Relaxed structures from a DFT study of one Au atom on free-standing monolayer 1T-TiS2 with one S vacancy in the upper face

They can include metastable forms and reference structures, such as a clean host or a free molecule. Learned potentials proposed many of the starting structures, and made any amorphous part.

A slab (AuS31Ti16, net moment 1 μB), relaxed in r2SCAN+rVV10:
48
Lattice="13.645 0 0 -6.8225 11.8169 0 0 0 17" pbc="T T F"
Au 6.819 10.493 6.315
S 3.575 2.071 7.678
S 10.067 2.07 7.677
S 6.822 7.694 7.668
S -0.002 1.919 7.826
S 6.82 1.996 7.81
S -1.72 4.935 7.792
S 1.717 4.934 7.793
S 5.142 4.918 7.796
S 8.498 4.918 7.794
S -3.395 7.864 7.804
S -0.002 7.871 7.809
S 3.393 7.866 7.801
S -1.676 10.825 7.819
S 1.671 10.825 7.818
S -5.039 10.889 7.81
S 5.035 10.891 7.813
Ti 1.998 1.207 8.977
Ti 11.642 1.211 8.978
Ti 6.825 9.518 8.963
Ti 8.434 0.988 9.249
Ti -0.003 3.914 9.19
Ti 3.474 4.036 9.238
Ti 10.167 4.037 9.237
Ti 5.067 6.82 9.242
Ti 8.575 6.817 9.243
Ti -1.684 6.856 9.195
Ti 1.677 6.859 9.189
Ti -3.332 9.774 9.243
Ti 3.331 9.776 9.241
Ti -0.001 9.854 9.21
Ti 5.207 0.989 9.251
Ti 6.823 3.941 9.283
S 3.314 0.029 10.525
S 10.324 0.029 10.525
S 5.187 8.917 10.539
S 8.454 8.916 10.541
S 1.706 2.91 10.564
S 11.935 2.911 10.566
S -0.001 5.885 10.617
S 6.82 5.921 10.648
S 1.702 8.85 10.64
S -1.706 8.85 10.641
S 5.117 2.958 10.657
S 8.523 2.958 10.657
S -3.379 5.93 10.67
S 3.377 5.929 10.668
S -0.001 11.782 10.685

A slab (AuS31Ti16, net moment 1 μB), relaxed in r2SCAN+rVV10:
48
Lattice="13.645 0 0 -6.8225 11.8169 0 0 0 17" pbc="T T F"
Au 11.966 1.879 6.315
S 9.985 2.087 7.638
S 3.573 2.043 7.678
S 6.812 7.712 7.699
S 6.803 1.986 7.793
S -1.702 4.934 7.812
S 1.71 4.936 7.831
S 5.123 4.91 7.82
S 8.49 4.929 7.804
S -3.407 7.854 7.805
S 0.008 7.867 7.806
S 3.413 7.86 7.818
S -5.151 10.832 7.829
S -1.689 10.811 7.804
S 1.692 10.81 7.801
S 0.074 1.937 7.881
S 5.174 10.86 7.874
Ti 2.067 1.069 8.983
Ti 11.613 1.17 8.987
Ti 6.836 9.513 8.999
Ti 8.378 0.924 9.238
Ti 5.214 0.967 9.234
Ti -1.716 6.933 9.21
Ti 1.715 6.925 9.218
Ti -3.419 9.834 9.2
Ti -0.009 9.817 9.205
Ti 3.427 9.85 9.211
Ti 6.817 3.924 9.283
Ti 0.004 4.035 9.262
Ti 3.447 3.999 9.258
Ti 10.183 4.064 9.254
Ti 5.074 6.808 9.266
Ti 8.563 6.805 9.256
S 1.687 2.83 10.529
S 3.378 0.005 10.587
S 10.276 0.046 10.556
S 8.534 2.932 10.615
S 11.925 2.881 10.552
S -0.001 5.916 10.65
S -1.722 8.865 10.631
S 1.724 8.867 10.63
S 5.18 8.891 10.574
S 8.465 8.895 10.579
S 5.114 2.942 10.657
S -3.382 5.945 10.683
S 3.387 5.909 10.685
S 6.818 5.895 10.666
S -0.014 11.754 10.681

A slab (AuS31Ti16, net moment 1 μB), relaxed in r2SCAN+rVV10:
48
Lattice="13.645 0 0 -6.8225 11.8169 0 0 0 17" pbc="T T F"
Au -0.002 0.01 6.328
S 3.569 2.063 7.662
S 10.073 2.062 7.662
S 6.82 7.695 7.665
S -0.003 1.985 7.813
S 6.819 1.996 7.791
S -1.711 4.948 7.804
S 1.709 4.945 7.805
S 5.136 4.913 7.794
S 8.504 4.913 7.792
S -3.397 7.865 7.808
S -0.003 7.879 7.807
S 3.395 7.864 7.805
S -5.106 10.824 7.811
S -1.687 10.826 7.807
S 1.682 10.825 7.803
S 5.104 10.826 7.813
Ti 2.012 1.16 8.952
Ti 11.628 1.163 8.955
Ti 6.823 9.493 8.955
Ti 5.216 0.988 9.24
Ti 8.425 0.989 9.236
Ti -0.005 4.016 9.242
Ti 3.461 4.023 9.24
Ti 10.18 4.026 9.236
Ti 5.069 6.807 9.24
Ti 8.575 6.805 9.241
Ti -1.711 6.893 9.193
Ti 1.703 6.895 9.182
Ti -3.35 9.812 9.247
Ti 3.343 9.813 9.241
Ti -0.002 9.854 9.193
Ti 6.824 3.938 9.271
S 3.335 0.037 10.541
S 10.303 0.036 10.539
S 1.698 2.875 10.536
S 11.943 2.876 10.539
S 5.18 8.907 10.538
S 8.458 8.909 10.542
S 5.114 2.955 10.647
S 8.525 2.956 10.646
S 0 5.91 10.633
S 6.82 5.909 10.647
S -1.708 8.864 10.637
S 1.704 8.862 10.633
S -3.379 5.929 10.672
S 3.379 5.927 10.668
S -0.002 11.78 10.671

A slab (AuS31Ti16), relaxed in r2SCAN+rVV10:
48
Lattice="13.645 0 0 -6.8225 11.8169 0 0 0 17" pbc="T T F"
S 0.003 1.96 7.026
S 3.485 2.006 7.021
S 10.162 2.011 7.012
S 6.828 7.795 7.02
S 0.001 7.877 7.044
S -5.121 10.835 7.03
S 5.126 10.834 7.025
S 6.824 1.98 7.105
S -1.724 4.928 7.057
S 1.729 4.926 7.061
S 5.129 4.916 7.107
S 8.519 4.917 7.105
S -3.415 7.858 7.064
S 3.421 7.856 7.061
S -1.691 10.845 7.064
S 1.692 10.845 7.057
Ti 1.828 1.059 8.312
Ti 11.813 1.059 8.297
Ti 6.823 9.705 8.31
Ti -0.006 3.953 8.418
Ti -3.409 9.845 8.433
Ti 3.4 9.851 8.417
Ti 5.149 0.97 8.518
Ti 8.493 0.974 8.509
Ti 3.421 3.976 8.517
Ti 10.227 3.973 8.509
Ti -1.699 6.906 8.466
Ti 1.681 6.909 8.456
Ti 5.089 6.869 8.516
Ti 8.554 6.868 8.518
Ti -0.005 9.833 8.466
Ti 6.828 3.934 8.556
S 3.354 0.01 9.848
S 10.281 0.01 9.838
S 1.681 2.909 9.839
S 11.953 2.909 9.838
S 5.143 8.907 9.838
S 8.49 8.907 9.848
S 5.097 2.95 9.923
S 8.535 2.949 9.924
S -3.402 5.919 9.918
S -0.005 5.898 9.865
S 3.391 5.92 9.911
S 6.817 5.927 9.922
S -1.722 8.872 9.873
S 1.712 8.872 9.864
S -0.005 11.803 9.917
Au 13.634 0.004 9.988

A slab (AuS31Ti16, net moment 3 μB), relaxed in r2SCAN+rVV10:
48
Lattice="13.645 0 0 -6.8225 11.8169 0 0 0 17" pbc="T T F"
S -0.696 2.621 6.546
Au 0.625 0.848 6.835
S 9.861 2.1 7.16
S 1.788 4.921 7.339
S -1.89 5.139 7.336
S 6.815 7.691 7.391
S 3.42 7.834 7.422
S 1.674 10.809 7.425
S 5.165 10.756 7.361
S 3.627 1.933 7.453
S 6.788 1.982 7.499
S 5.152 4.869 7.478
S 8.437 4.954 7.475
S -0.006 7.888 7.462
S -3.43 7.928 7.553
S -1.678 10.797 7.594
S -5.121 10.788 7.66
Ti 11.628 1.201 8.159
Ti -0.093 3.981 8.468
Ti 6.754 9.462 8.717
Ti 10.12 4.034 8.825
Ti 1.704 6.895 8.784
Ti 3.411 9.857 8.806
Ti 2.251 0.988 8.921
Ti 8.497 0.982 8.877
Ti 3.425 3.971 8.863
Ti 5.034 6.766 8.907
Ti -1.673 6.854 8.903
Ti 0.079 9.836 8.883
Ti 5.334 0.97 9.022
Ti 6.803 3.935 8.992
Ti 8.547 6.823 8.977
Ti -3.253 9.712 9.058
S 11.999 2.79 9.856
S 10.428 0.109 10.007
S 1.532 2.85 10.025
S -0.007 5.778 10.137
S 5.105 8.879 10.236
S 8.585 2.946 10.297
S -3.374 5.861 10.34
S 3.325 5.871 10.307
S 1.771 8.823 10.252
S 8.446 8.901 10.282
S 5.114 2.969 10.361
S 6.783 5.896 10.361
S -1.628 8.812 10.394
S 0.12 11.748 10.382
S -3.289 11.783 10.454

A slab (AuS31Ti16, net moment 1 μB), relaxed in r2SCAN+rVV10:
48
Lattice="13.645 0 0 -6.8225 11.8169 0 0 0 17" pbc="T T F"
S 4.202 11.1 6.548
Au 6.399 10.843 6.832
S 9.93 2.218 7.164
S 3.452 7.8 7.338
S 1.424 10.878 7.337
S 0.086 1.955 7.361
S 3.57 2.064 7.394
S 1.745 4.928 7.421
S -1.707 4.955 7.427
S 6.957 7.698 7.45
S 6.746 2.025 7.469
S 5.176 4.914 7.477
S 8.495 4.938 7.499
S -0.016 7.87 7.462
S -3.371 7.864 7.591
S -1.761 10.815 7.553
S -5.079 10.848 7.65
Ti 11.591 1.14 8.164
Ti 3.328 9.898 8.468
Ti 2.005 1.221 8.719
Ti 8.383 1.031 8.828
Ti -0.013 3.922 8.803
Ti 1.7 6.888 8.779
Ti 10.211 3.966 8.877
Ti 3.472 4.061 8.905
Ti -1.66 6.823 8.884
Ti 5.097 6.857 8.865
Ti 7.09 9.367 8.916
Ti 0.048 9.836 8.903
Ti 5.182 1 8.976
Ti 6.812 3.951 8.991
Ti 8.642 6.709 9.021
Ti -3.219 9.769 9.055
S 10.402 0.023 9.859
S 11.939 2.725 10.007
S 5.12 9.059 10.022
S 1.813 8.923 10.135
S 1.682 2.947 10.235
S 0.066 5.864 10.25
S 3.334 0.043 10.286
S 8.56 2.905 10.299
S 3.399 5.99 10.302
S 0.055 11.797 10.338
S 5.103 2.987 10.361
S -3.294 5.831 10.382
S 6.805 5.897 10.364
S -1.628 8.813 10.392
S -5.029 8.768 10.451

A slab (AuS31Ti16, net moment 1 μB), relaxed in r2SCAN+rVV10:
48
Lattice="13.645 0 0 -6.8225 11.8169 0 0 0 17" pbc="T T F"
S 4.922 9.912 6.547
Au 12.612 0.129 6.839
S 6.913 7.499 7.164
S 3.34 7.623 7.336
S 1.688 10.916 7.333
S 3.597 2.07 7.39
S 10.17 2.19 7.446
S -3.358 7.872 7.426
S -5.061 10.921 7.354
S -1.655 10.874 7.418
S 6.868 2.038 7.47
S 5.15 4.841 7.468
S 8.549 4.901 7.494
S 0.012 7.879 7.459
S 1.69 4.895 7.553
S -1.669 4.978 7.587
S 0.056 2.004 7.651
Ti 6.813 9.475 8.166
Ti 3.442 9.768 8.466
Ti 2.086 1.132 8.712
Ti 5.114 6.754 8.83
Ti -3.409 9.857 8.805
Ti 0.016 9.862 8.777
Ti 5.282 0.987 8.901
Ti 8.511 0.997 8.858
Ti 11.679 1.473 8.918
Ti 8.569 6.862 8.875
Ti -1.719 6.982 8.882
Ti 1.745 6.957 8.896
Ti 6.855 3.929 8.986
Ti 3.482 3.996 8.974
Ti 10.16 4.139 9.016
Ti 0.05 4.16 9.052
S 5.249 9.005 9.858
S 8.357 8.989 10.006
S 3.608 11.733 10.022
S 1.841 8.938 10.129
S -1.685 8.955 10.248
S -3.405 11.812 10.232
S 1.731 2.875 10.279
S 3.45 5.976 10.334
S 6.823 5.97 10.296
S 0.091 11.776 10.298
S 5.163 2.938 10.357
S 8.535 2.955 10.36
S 0.024 6.014 10.389
S -3.393 6.063 10.381
S -1.717 3.095 10.453
